Relaxed structures: amorphous Zr69Co22B9

A learned potential made each cell by melting and quenching, and DFT then relaxed it at 0 K.

A cell of the glass, with its volume free (B9Co21Zr67), relaxed in r2SCAN:
97
Lattice="12.2097 0 0 0 12.2097 0 0 0 12.2097" pbc="T T T"
Co 11.169 0.901 0.258
Co 8.912 7.855 0.493
B 9.482 2.332 0.798
Zr 6.522 6.828 0.894
Zr 1.12 8.395 0.971
Zr 7.28 9.9 0.994
Zr 6.95 2.287 1.173
B 2.392 2.78 1.314
Zr 3.488 11.26 1.313
Zr 8.911 4.67 1.478
Zr 1.333 5.129 1.579
Zr 10.973 6.684 1.63
Co 4.085 1.561 1.816
Zr 4.472 4.421 1.775
Zr 10.294 9.677 1.82
Zr 9.199 0.121 1.916
B 2.09 1.175 1.887
Zr 11.902 2.502 1.899
Zr 0.404 11.639 1.979
Zr 3.998 7.979 2.264
Zr 6.227 11.861 3.117
Zr 8.424 7.624 3.178
Co 6.074 9.305 3.253
B 8.222 10.176 3.295
Co 11.553 8.512 3.493
B 4.293 10.284 3.552
Zr 8.874 2.373 3.689
Zr 7.049 4.73 3.74
Co 5.846 6.877 3.683
Zr 2.16 3.097 3.759
Zr 1.33 6.874 3.806
Zr 1.933 9.749 3.764
Zr 5.234 2.289 3.939
Zr 2.903 0.191 4.116
Zr 11.326 4.525 4.317
B 9.503 9.482 4.33
Zr 11.755 1.358 4.708
Zr 3.966 5.317 4.686
Zr 11.569 10.553 5.131
Zr 8.628 11.847 5.223
Zr 4.177 8.339 5.282
Zr 7.374 9.088 5.511
Zr 10.638 7.589 5.638
B 7.58 3.109 5.704
Co 5.765 3.893 5.85
Co 6.773 1.356 5.868
Co 0.873 8.682 5.908
Zr 5.116 11.236 5.916
Zr 8.856 5.096 6.417
Zr 6.196 6.389 6.524
Co 9.608 9.818 6.496
Zr 4.061 1.734 6.732
Zr 9.575 2.147 6.748
Zr 1.053 3.099 6.669
Zr 1.352 6.292 6.702
Co 11.121 4.363 6.922
Zr 1.335 12.115 6.973
Co 3.831 7.075 7.431
Zr 3.632 4.513 7.679
Zr 2.755 9.424 7.669
B 7.947 10.36 7.66
Zr 6.542 3.54 8.11
Zr 10.174 11.539 8.127
Zr 6.988 0.409 8.2
Zr 12.035 9.192 8.242
Zr 5.776 9.432 8.233
Zr 8.805 8.052 8.346
Co 2.198 1.766 8.633
Co 7.662 5.833 8.748
Zr 11.186 5.995 8.799
Co 4.785 2.04 9.203
Zr 9.308 3.55 9.244
Zr 11.787 1.531 9.293
Co 1.074 11.61 9.327
Zr 3.829 11.981 9.304
Zr 5.264 6.645 9.468
Zr 1.315 4.009 9.564
Zr 1.856 7.017 9.629
Co 3.968 4.537 10.124
Zr 8.08 10.235 10.247
Co 6.963 2.211 10.439
Co 7.158 7.969 10.72
Zr 2.023 9.977 10.764
Zr 9.019 0.953 10.971
Zr 9.047 5.988 11.006
Zr 11.029 8.173 11.025
Zr 6.521 4.453 11.202
Zr 11.377 11.099 11.161
Zr 4.973 9.174 11.327
Co 0.293 6.099 11.45
Zr 4.136 2.505 11.579
Zr 11.141 3.763 11.606
Zr 5.904 12.191 11.588
Zr 1.463 1.146 11.698
B 8.641 3.246 11.704
Co 2.004 3.973 11.908
Zr 3.46 6.349 11.905

A cell of the glass, with its volume free (B9Co23Zr71), relaxed in r2SCAN:
103
Lattice="12.4748 0 0 0 12.4748 0 0 0 12.4748" pbc="T T T"
Co 8.082 5.708 0.416
Zr 11.301 4.692 0.569
Zr 5.593 4.374 0.826
Co 10.16 2.516 1.019
Co 2.029 0.936 1.147
B 8.175 1.733 1.059
Zr 6.19 7.248 1.206
Zr 4.723 9.986 1.154
Co 3.645 6.225 1.414
B 12.092 6.992 1.41
Co 4.8 12.455 1.375
Zr 0.19 11.331 1.48
Zr 1.936 8.48 1.696
Zr 7.254 12.007 1.698
Zr 9.485 7.199 1.809
Zr 9.76 10.535 1.937
Co 6.456 2.106 2.018
Zr 0.147 2.114 2.064
Co 2.682 11.138 2.076
Zr 8.414 3.927 2.295
Zr 1.25 5.281 2.344
Zr 3.767 2.076 2.532
B 11.456 6.186 2.787
Zr 9.649 1.189 3.071
Zr 11.817 8.596 3.316
Zr 7.345 9.028 3.437
B 1.189 10.199 3.465
Zr 4.405 4.693 3.708
Zr 4.382 7.844 3.659
Zr 11.152 4.023 3.828
Co 2.283 6.689 3.932
Zr 5.059 11.664 3.925
Zr 1.772 0.141 4.026
Zr 7.106 6.017 4.002
B 1.647 8.625 4.178
Co 3.161 10.075 4.16
Co 12.129 1.636 4.502
Co 9.566 9.343 4.547
Zr 11.33 11.451 4.48
Zr 6.485 1.895 4.576
Zr 8.215 11.727 4.731
Zr 9.883 6.739 4.839
Zr 1.64 3.425 4.876
Co 3.978 2.442 5.28
B 2.598 8.245 5.539
Zr 8.835 3.807 5.692
Co 5.726 6.855 5.733
Co 9.978 1.27 5.797
Zr 0.459 6.754 5.756
Zr 1.225 10.167 6.025
Zr 3.276 6.006 6.308
Zr 4.73 9.346 6.25
Zr 3.512 0.002 6.465
Zr 5.69 4.074 6.578
Zr 7.838 9.248 6.617
Zr 10.947 8.971 6.721
Zr 0.192 0.587 6.809
Co 7.952 1.603 6.844
Zr 11.855 3.475 6.942
Zr 6.398 11.86 7.146
Zr 7.77 6.404 7.216
Zr 9.609 11.722 7.465
Co 5.587 1.878 7.584
Co 1.046 5.165 7.685
Zr 2.624 2.881 7.779
Zr 10.482 5.862 7.918
B 4.049 10.74 8.213
Zr 2.664 8.482 8.336
Zr 5.129 6.614 8.492
Zr 8.054 3.711 8.615
B 7.84 10.837 8.894
Zr 5.952 9.32 9.034
Zr 1.818 11.523 8.964
Co 0.784 1.416 9.089
Zr 12.43 7.458 9.223
Zr 9.218 8.7 9.222
Zr 4.5 0.509 9.298
Zr 10.625 1.627 9.302
Zr 7.664 0.75 9.625
Zr 2.69 5.521 9.585
Zr 11.42 10.979 9.838
Zr 5.125 3.566 9.878
Co 10.268 4.085 10.005
Zr 0.219 3.94 10.052
Co 2.726 2.162 10.269
Co 3.865 10.344 10.274
Co 8.978 10.882 10.555
Zr 6.928 6.229 10.741
Zr 9.93 6.408 11.051
Zr 6.199 11.176 11.246
Zr 4.171 7.964 11.331
Zr 1.44 9.557 11.285
Zr 0.274 1.035 11.536
B 10.898 2.636 11.543
Co 4.392 5.56 11.459
Zr 8.479 3.419 11.676
Zr 3.107 12.123 11.894
Zr 1.199 6.554 11.988
Zr 9.668 0.341 12.127
Zr 5.715 1.597 12.117
Zr 8.174 8.985 12.153
Zr 2.63 3.516 12.278
Zr 11.361 8.872 12.353

A cell of the glass, with its volume free (B9Co21Zr67), relaxed in r2SCAN:
97
Lattice="12.1807 0 0 0 12.1807 0 0 0 12.1807" pbc="T T T"
Zr 2.25 5.465 0.188
Zr 5.634 3.501 0.409
Zr 8.691 9.916 0.435
Zr 9.199 3.411 1.123
B 12.082 6.509 1.075
Zr 9.519 6.78 1.171
Zr 2.704 2.545 1.335
Co 1.565 10.542 1.334
B 2.575 0.164 1.484
Zr 3.367 8.614 1.576
Zr 11.476 9.006 1.913
Zr 0.186 0.616 1.987
Zr 12.137 4.038 2.037
Zr 7.044 5.421 1.986
Co 4.05 11.113 1.962
Co 6.957 11.442 1.986
Zr 6.446 8.636 2.21
Zr 9.45 0.212 2.485
Co 7.678 2.128 2.591
Zr 5.327 1.178 2.704
Zr 4.139 5.163 2.683
Co 11.191 6.242 2.968
Zr 1.41 6.697 3.119
Co 10.444 2.403 3.236
Co 8.886 7.274 3.508
Co 1.825 3.626 3.676
Zr 8.633 9.685 3.747
Co 11.09 10.675 3.741
Zr 2.413 0.585 3.937
Zr 1.533 9.861 3.851
Zr 9.222 4.732 3.96
B 0.202 2.417 4.06
B 8.64 2.311 4.334
Zr 5.116 10.733 4.275
Zr 6.281 3.488 4.413
Co 11.993 0.444 4.496
Co 3.861 2.635 4.492
Zr 6.751 6.844 4.578
Zr 3.886 7.891 4.551
Zr 11.183 7.918 4.826
Zr 7.512 0.266 4.866
B 5.327 1.248 5.347
Zr 12.089 4.741 5.296
Zr 3.151 5.088 5.548
Zr 10.516 1.973 5.883
Co 3.578 0.625 6.108
Zr 9.957 10.94 6.059
Zr 1.494 2.382 6.269
Zr 0.797 11.245 6.433
Zr 8.957 7.812 6.505
Zr 1.479 7.935 6.486
Zr 6.715 9.371 6.576
Zr 3.556 10.279 6.735
Zr 7.604 2.309 6.945
Zr 6.284 5.429 6.888
Zr 9.244 4.851 6.957
Zr 4.547 2.95 7.171
Zr 3.999 7.298 7.609
Co 2.013 4.643 7.678
Zr 5.807 12.078 7.669
Co 8.76 0.184 7.76
Zr 11.283 6.534 8.047
Zr 2.626 0.656 8.508
Zr 11.022 9.565 8.545
Zr 11.922 3.626 8.594
Zr 11.427 0.447 8.669
Co 7.348 4.362 8.805
Zr 7.626 7.162 9.019
Zr 1.898 9.764 9.219
B 9.582 5.22 9.341
B 7.548 0.542 9.411
Zr 5.152 9.24 9.442
Zr 1.684 6.254 9.511
Zr 8.108 10.33 9.46
Zr 9.043 2.607 9.591
Zr 4.874 5.371 9.675
Zr 5.843 2.263 9.769
Co 4.16 11.462 9.761
B 0.751 1.886 9.987
Zr 2.775 3.225 10.052
Co 9.519 0.012 10.234
B 6.199 11.897 10.176
Zr 10.153 7.731 10.668
Co 3.261 7.768 10.752
Zr 7.922 5.187 11.172
Zr 11.342 5.06 11.26
Zr 1.627 0.09 11.378
Co 7.52 7.975 11.535
Co 3.199 9.945 11.544
Zr 11.257 10.833 11.504
Zr 11.06 1.681 11.567
Co 0.92 3.187 11.697
Zr 0.886 8.233 11.768
Zr 4.509 0.594 11.918
Zr 7.659 0.805 11.958
Zr 5.809 10.244 12.039
Zr 5.229 6.961 12.098

A cell of the glass, with its volume free (B9Co23Zr71), relaxed in r2SCAN:
103
Lattice="12.4402 0 0 0 12.4402 0 0 0 12.4402" pbc="T T T"
Zr 10.002 3.907 0.03
Co 5.333 7.569 0.053
Zr 10.427 10.871 0.107
Zr 8.19 0.473 0.16
Zr 7.664 6.619 0.152
Co 3.645 12.359 0.22
Zr 1.086 11.284 0.277
Zr 2.292 4.646 0.464
Zr 7.165 9.653 0.531
Zr 11.185 1.304 0.602
Zr 3.767 9.468 0.588
Zr 6.891 3.636 0.732
Zr 2.006 1.484 0.946
Co 0.001 3.586 0.935
Co 5.979 1.307 0.97
Zr 10.192 8.343 1.318
Zr 12.085 5.918 1.6
Co 8.739 2.006 2.01
Co 9.419 6.024 1.965
Co 0.131 9.473 2.077
B 9.863 12.374 2.057
Zr 4.27 2.889 2.25
Zr 4.475 6.143 2.156
Zr 4.899 11.952 2.272
Co 12.058 12.278 2.305
Zr 2.114 8.02 2.934
Zr 7.901 11.439 2.987
Zr 0.33 2.226 3.116
Zr 10.139 3.996 3.147
Zr 5.379 8.985 3.07
Zr 7.129 5.118 3.25
Zr 8.174 8.166 3.312
Zr 1.952 11.433 3.388
Zr 1.977 4.804 3.623
Zr 6.752 1.936 3.718
Zr 10.898 10.677 3.699
Zr 11.562 7.653 4.014
Zr 9.85 1.246 4.17
Co 1.055 9.558 4.637
Co 3.746 6.548 4.657
Zr 2.837 1.867 4.826
Co 12.359 12.281 5.1
Zr 4.819 12.352 5.231
Zr 4.869 4.22 5.256
Co 7.828 0.372 5.423
Co 7.952 3.597 5.351
Zr 9.037 5.991 5.37
Zr 6.113 7.248 5.431
Zr 11.979 5.249 5.497
B 9.978 3.602 5.585
Zr 3.857 9.494 5.713
Zr 6.908 10.272 5.712
Zr 12.165 2.283 5.851
Zr 9.487 8.886 5.939
Zr 1.797 7.321 6.014
Zr 2.212 4.436 6.643
Zr 2.016 11.8 6.623
Zr 12.299 9.763 6.725
Zr 10.023 11.814 6.714
Zr 6.078 1.903 7.125
B 7.404 12.278 7.245
Co 9.713 4.649 7.372
Zr 9.252 2.142 7.473
Zr 6.949 4.598 7.539
B 5.713 8.938 7.6
Zr 4.361 6.693 7.842
Zr 3.134 1.947 7.934
B 4.532 4.13 7.907
Zr 10.996 7.049 7.919
Zr 4.945 11.439 8.09
Zr 7.724 7.354 8.174
Zr 0 0.922 8.334
Zr 12.037 4.118 8.37
Co 1.312 6.342 8.394
Co 10.302 9.679 8.352
Zr 7.872 10.292 8.634
Zr 2.578 9.15 8.731
Co 7.262 0.316 9.144
B 5.115 3.068 9.144
B 5.195 1.288 9.386
Co 0.205 8.046 9.565
Zr 2.747 4.469 9.68
Zr 9.173 5.207 9.915
Zr 12.26 10.517 9.861
Zr 9.944 0.45 10.027
Co 10.412 3.026 9.958
Zr 2.632 0.127 10.2
Zr 7.365 2.535 10.175
Zr 5.738 5.287 10.219
Zr 5.541 8.75 10.232
B 9.823 10.513 10.163
Zr 9.767 8.211 10.693
Co 3.326 10.289 10.797
Co 0.025 0.323 10.91
Zr 0.488 2.701 10.91
Zr 12.239 5.784 10.915
Zr 3.143 7.072 10.975
Co 8.059 10.923 10.987
Zr 5.59 11.963 11.121
Zr 4.398 2.504 11.498
Zr 0.521 8.417 12.162
B 10.123 6.312 12.3
Co 4.696 5.082 12.364

A cell of the glass, with its volume free (B9Co21Zr67), relaxed in r2SCAN:
97
Lattice="12.182 0 0 0 12.182 0 0 0 12.182" pbc="T T T"
Zr 12.027 11.613 0.001
Zr 11.925 5.442 0.247
Zr 4.343 8.681 0.295
Zr 6.43 1.348 0.433
B 9.821 3.8 0.355
Co 2.277 5.044 0.438
Co 2.099 7.634 0.385
Co 10.26 7.41 0.523
Zr 9.627 1.249 0.611
Zr 0.575 2.485 0.568
Co 2.184 10.425 0.759
Zr 3.688 2.901 0.88
Co 6.483 9.891 0.892
Zr 0.075 8.79 1.191
Zr 8.463 5.763 1.303
B 8.482 3.281 1.38
Co 6.279 7.262 1.405
Co 10.402 11.159 1.824
Zr 4.177 11.622 1.833
Co 1.718 0.815 1.925
Zr 3.933 6.129 1.988
Zr 6.189 3.885 2.137
Zr 9.093 8.969 2.135
B 11.667 0.913 2.163
B 8.112 1.998 2.477
Zr 7.5 11.68 2.484
Zr 10.745 3.273 2.636
Co 1.399 6.631 2.574
Co 5.677 1.399 2.873
Zr 11.097 6.384 2.852
Zr 1.681 4.179 2.958
Zr 2.8 8.971 2.986
Zr 0.41 11.078 3.206
Zr 5.942 9.045 3.288
Zr 3.375 1.551 3.848
Zr 9.933 0.511 3.89
Zr 8.414 4.275 3.874
Zr 6.271 6.387 4.101
Zr 0.494 1.671 4.706
Zr 0.454 8.129 4.748
Co 7.68 10.464 4.728
Zr 7.167 1.774 4.872
Zr 5.425 11.52 4.937
Zr 4.665 3.873 5.034
Zr 2.896 6.394 4.965
Zr 10.125 9.903 5.061
Zr 9.409 6.914 5.223
Zr 12.023 4.952 5.297
Co 3.986 8.953 5.456
Zr 2.353 11.158 5.459
Co 2.126 3.813 5.577
B 11.888 11.641 5.678
Zr 9.872 2.975 5.832
B 0.252 10.077 6.19
Zr 7.318 5.145 6.539
Co 10.504 0.666 6.593
Zr 7.193 8.634 6.604
Zr 8.104 11.75 6.997
Zr 2.799 1.949 7.135
Zr 4.766 7.116 7.053
Zr 5.531 1.329 7.421
Zr 2.149 8.697 7.415
Zr 11.296 8.083 7.465
Co 10.823 10.677 7.472
B 8.916 7.057 7.643
Zr 12.076 2.549 7.749
Zr 1.534 5.43 7.688
Zr 4.669 10.501 7.726
Zr 8.288 2.656 8.153
Zr 4.514 4.46 8.165
Zr 10.297 5.118 8.152
Zr 0.932 11.615 8.164
Zr 9.086 9.335 8.985
Co 6.926 10.549 9.041
Co 3.379 0.049 9.084
Zr 7.197 6.058 9.114
B 9.424 6.988 9.315
Zr 10.35 0.012 9.428
B 11.52 9.929 9.453
Zr 5.438 8.41 9.702
Co 0.119 5.021 9.844
Zr 7.484 0.809 9.977
Co 0.413 1.223 10.071
Zr 2.032 3.46 10.099
Zr 4.923 2.414 10.181
Zr 10.763 3.027 10.406
Zr 2.722 6.535 10.356
Zr 11.6 7.564 10.358
Zr 1.944 9.687 10.517
Zr 5.114 11.244 10.85
Co 9.64 5.528 10.854
Zr 7.785 3.71 11.154
Co 10.557 9.673 11.323
Zr 2.575 0.528 11.373
Zr 7.995 7.87 11.457
Zr 5.385 5.551 11.659
Zr 8.327 10.847 11.707

A cell of the glass, with its volume free (B9Co23Zr71), relaxed in r2SCAN:
103
Lattice="12.4404 0 0 0 12.4404 0 0 0 12.4404" pbc="T T T"
Zr 0.686 8.257 0.013
Zr 11.5 1.967 0.113
Zr 9.393 5.88 0.112
Zr 3.504 7.2 0.123
Zr 0.48 11.509 0.112
Zr 10.061 9.081 0.29
Zr 9.249 12.215 0.268
Zr 4.066 0.16 0.36
Zr 6.894 1.839 0.447
Zr 0.418 5.165 0.725
Zr 6.13 5.615 0.842
Zr 5.692 9.3 0.78
Co 7.924 10.181 1.125
B 9.265 1.937 1.267
Co 8.016 3.723 1.406
Co 11.325 7.027 1.532
Zr 2.782 9.963 1.646
Co 7.344 7.627 1.686
Co 1.456 0.479 1.925
B 3.023 2.162 1.868
Zr 3.147 4.86 2.176
Co 1.629 7.044 2.188
Zr 10.365 3.843 2.286
Zr 6.321 11.951 2.379
Zr 12.025 9.608 2.528
Zr 11.198 0.579 2.583
Zr 5.334 2.807 2.675
Zr 0.844 2.876 2.905
Zr 4.65 7.317 3.039
Zr 9.34 7.785 3.027
Co 6.869 9.56 3.25
Zr 7.772 5.156 3.388
Zr 9.185 10.879 3.353
Zr 8.171 1.709 3.539
Co 1.413 11.19 3.627
Zr 3.325 0.446 3.724
Zr 12.031 6.081 3.786
Co 3.117 2.946 4.163
Zr 1.822 8.552 4.197
Zr 4.544 10.002 4.289
Co 0.765 1.155 4.758
Co 10.121 4.334 4.827
Zr 2.343 5.659 4.948
Zr 6.844 7.863 5.048
Zr 11.84 11.485 5.108
Zr 5.204 4.972 5.251
Co 8.764 9.299 5.347
Zr 6.877 11.434 5.345
Zr 10.485 1.81 5.415
Zr 5.29 1.747 5.518
B 1.794 12.069 5.543
Zr 11.337 8.632 5.659
Zr 0.667 3.413 5.987
B 3.342 3.52 6.025
Zr 9.265 6.403 5.971
Co 3.628 11.504 6.062
Zr 7.92 3.758 6.306
Co 1.336 7.501 6.499
Zr 4.024 7.829 6.639
Co 10.743 3.785 7.018
Zr 1.557 10.061 6.989
Zr 9.451 11.157 6.959
Zr 2.585 1.431 7.17
Zr 7.753 1.181 7.321
Zr 12.014 6.036 7.286
Zr 12.198 0.484 7.72
Co 11.591 10.383 7.735
Zr 2.746 4.985 7.827
Zr 6.561 9.259 7.817
Zr 6.732 6.1 7.903
Zr 5.36 3.263 8.003
Zr 5.023 12.115 7.964
B 12.318 8.38 8.084
Zr 9.698 8.332 8.325
Co 9.614 2.367 8.447
Co 3.788 9.738 8.434
Co 7.435 11.419 8.555
B 7.809 3.195 8.902
B 2.053 3.041 9.104
Zr 9.411 5.199 9.102
Zr 12.062 3.229 9.339
B 1.446 1.5 9.418
Zr 1.982 8.051 9.363
Zr 10.094 0.118 9.711
Zr 4.657 6.966 9.721
Zr 2.132 11.619 9.743
Zr 3.912 1.668 10.073
Zr 11.86 9.885 10.108
Zr 6.96 0.79 10.293
Zr 11.831 6.605 10.303
Co 12.424 0.561 10.531
Zr 6.544 4.445 10.547
Zr 5.015 10.359 10.518
Zr 2.244 4.997 10.683
Co 9.691 7.825 10.681
Zr 8.128 10.291 10.673
Zr 7.268 7.499 10.93
Zr 9.156 2.911 11.164
Co 11.332 4.291 11.475
Co 2.694 9.69 11.531
Zr 1.723 2.127 12.019
B 6.661 11.619 12.339
Zr 4.284 3.371 12.353
